Relaxed structures: ScAg2ZnF7

In ScAg2ZnF7, one Zn atom in 4 was replaced by Cu or Ga. All runs used one cell of 44 atoms, in which the atoms and the lattice relaxed.

ScAg2ZnF7 (Imm2), relaxed in r2SCAN:
{"group": "Imm2", "cell": {"a": 7.445, "b": 10.611, "c": 7.789}, "sites": [["Ag", "4c", 0.2424, 0, 0.0064], ["Ag", "4d", 0, 0.2652, 0.7952], ["F", "2a", 0, 0, 0.634], ["F", "2b", 0, 0.5, 0.9608], ["F", "4d", 0, 0.1555, 0.0612], ["F", "4d", 0, 0.3476, 0.5157], ["F", "8e", 0.1977, 0.1329, 0.364], ["F", "8e", 0.2, 0.3662, 0.2236], ["Sc", "4d", 0, 0.2483, 0.2908], ["Zn", "4c", 0.2475, 0, 0.5436]]}

ScAg2ZnF7 (Imm2), relaxed in HSE06:
{"group": "Imm2", "cell": {"a": 7.504, "b": 10.714, "c": 7.916}, "sites": [["Ag", "4c", 0.2428, 0, 0.0046], ["Ag", "4d", 0, 0.2675, 0.7958], ["F", "2a", 0, 0, 0.6303], ["F", "2b", 0, 0.5, 0.9618], ["F", "4d", 0, 0.157, 0.0646], ["F", "4d", 0, 0.3456, 0.513], ["F", "8e", 0.1956, 0.1341, 0.3665], ["F", "8e", 0.1967, 0.366, 0.222], ["Sc", "4d", 0, 0.2483, 0.2909], ["Zn", "4c", 0.2475, 0, 0.5434]]}

Cu substituting for Zn in ScAg2ZnF7 (Imm2), 1 in 4, spin-polarized, relaxed in r2SCAN:
44
Lattice="7.4111 0.0061 -0.0219 0.023 0.0474 -7.7912 0.0086 10.6236 -0.0645" pbc="T T T"
F 3.678 8.936 -7.817
F 0.032 5.231 -7.463
F 2.312 3.804 -6.96
F 5.197 3.821 -6.902
F 2.259 6.615 -6.562
F 5.213 6.637 -6.605
Sc 3.744 2.575 -6.299
Ag 0.058 2.756 -6.321
Ag 0.045 7.938 -6.133
Sc 3.736 7.908 -6.092
F 2.227 1.3 -5.989
F 5.248 1.315 -5.785
F 5.217 9.116 -5.512
F 2.273 9.069 -5.372
F 0.085 10.476 -4.849
F 3.686 3.603 -4.559
Ag 5.58 5.337 -4.272
F 3.769 6.889 -4.297
Cu 1.876 10.65 -4.283
Zn 5.574 0.029 -4.23
F 7.394 3.795 -4.227
Ag 1.876 5.343 -4.235
F 0.057 7.073 -3.944
F 3.66 0.2 -3.654
F 1.471 1.604 -3.126
F 5.938 1.57 -3.018
F 5.908 9.369 -2.74
F 1.518 9.375 -2.512
Ag 3.7 2.733 -2.371
Sc 7.419 2.774 -2.432
Ag 3.687 7.923 -2.181
Sc 7.41 8.107 -2.225
F 5.943 4.046 -1.921
F 1.487 4.059 -1.938
F 5.957 6.865 -1.62
F 1.432 6.868 -1.547
F 3.711 5.447 -1.041
F 0.062 1.74 -0.684
Zn 1.861 5.315 -0.355
Zn 5.566 5.318 -0.368
F 7.314 9.048 -0.393
Ag 5.571 10.627 -0.392
Ag 1.856 0.005 -0.325
F 3.822 1.586 -0.339

Cu substituting for Zn in ScAg2ZnF7 (Imm2), 1 in 4, spin-polarized, relaxed in PBEsol:
44
Lattice="7.3984 0.0219 -0.0161 0.0169 0.0709 -7.7808 0.0312 10.6363 -0.0963" pbc="T T T"
F 3.639 8.923 -7.8
F 0.039 5.177 -7.501
F 2.34 3.815 -7.007
F 5.178 3.853 -6.909
F 5.241 6.669 -6.579
F 2.23 6.634 -6.515
Ag 0.072 2.837 -6.362
Sc 3.748 2.587 -6.314
F 2.228 1.296 -6.081
Sc 3.739 7.907 -6.087
Ag 0.068 8.067 -6.087
F 5.254 1.336 -5.789
F 5.185 9.143 -5.499
F 2.324 9.076 -5.283
F 0.106 10.408 -4.876
F 3.652 3.597 -4.573
F 7.368 3.864 -4.254
Ag 5.578 5.368 -4.278
F 3.793 6.881 -4.281
Cu 1.893 10.678 -4.308
Zn 5.592 10.69 -4.317
Ag 1.882 5.368 -4.241
F 0.101 7.126 -3.947
F 3.648 0.312 -3.644
F 1.43 1.642 -3.233
F 5.968 1.604 -3.043
F 5.899 9.41 -2.747
Ag 3.687 2.651 -2.434
Sc 0.014 2.815 -2.433
F 1.527 9.425 -2.437
Ag 3.682 7.888 -2.158
Sc 7.403 8.158 -2.222
F 1.525 4.085 -2.002
F 5.911 4.075 -1.959
F 5.972 6.895 -1.625
F 1.413 6.902 -1.52
F 3.714 5.547 -1.02
F 0.11 1.8 -0.719
F 3.888 1.593 -0.38
Zn 1.869 5.326 -0.368
Zn 5.567 5.337 -0.379
F 7.249 9.078 -0.374
Ag 5.583 10.652 -0.42
Ag 1.852 0.01 -0.322

Cu substituting for Zn in ScAg2ZnF7 (Imm2), 1 in 4, spin-polarized, relaxed in HSE06:
44
Lattice="7.4773 0.029 -0.0304 0.0319 0.0658 -7.927 0.0415 10.7272 -0.09" pbc="T T T"
F 3.765 9.043 -7.959
F 0.057 5.272 -7.644
F 2.39 3.927 -7.048
F 5.256 3.888 -7.045
F 2.287 6.786 -6.762
F 5.271 6.751 -6.761
Ag 0.091 2.876 -6.463
Sc 3.8 2.643 -6.423
Sc 3.795 8.013 -6.231
Ag 0.069 8.14 -6.21
F 2.262 1.406 -6.071
F 5.272 1.358 -5.88
F 5.262 9.226 -5.606
F 2.368 9.235 -5.513
F 0.123 10.566 -4.948
F 3.77 3.643 -4.662
Ag 5.649 5.419 -4.359
F 3.788 6.98 -4.444
Cu 1.93 10.769 -4.385
Zn 5.669 10.783 -4.4
F 7.508 3.86 -4.265
Ag 1.914 5.408 -4.307
F 0.046 7.169 -4.017
F 3.696 0.244 -3.731
F 1.451 1.575 -3.166
F 6.035 1.612 -3.105
F 6.024 9.482 -2.829
F 1.558 9.405 -2.607
Ag 3.752 2.661 -2.471
Sc 0.023 2.797 -2.448
Sc 7.497 8.199 -2.287
Ag 3.734 7.945 -2.217
F 1.533 4.028 -1.924
F 6.025 4.087 -1.948
F 6.042 6.955 -1.662
F 1.432 6.879 -1.645
F 3.764 5.542 -1.041
F 0.056 1.769 -0.719
F 7.43 9.148 -0.459
Zn 1.895 5.374 -0.377
Zn 5.632 5.387 -0.392
Ag 5.656 10.75 -0.427
Ag 1.874 0.01 -0.329
F 3.839 1.624 -0.322
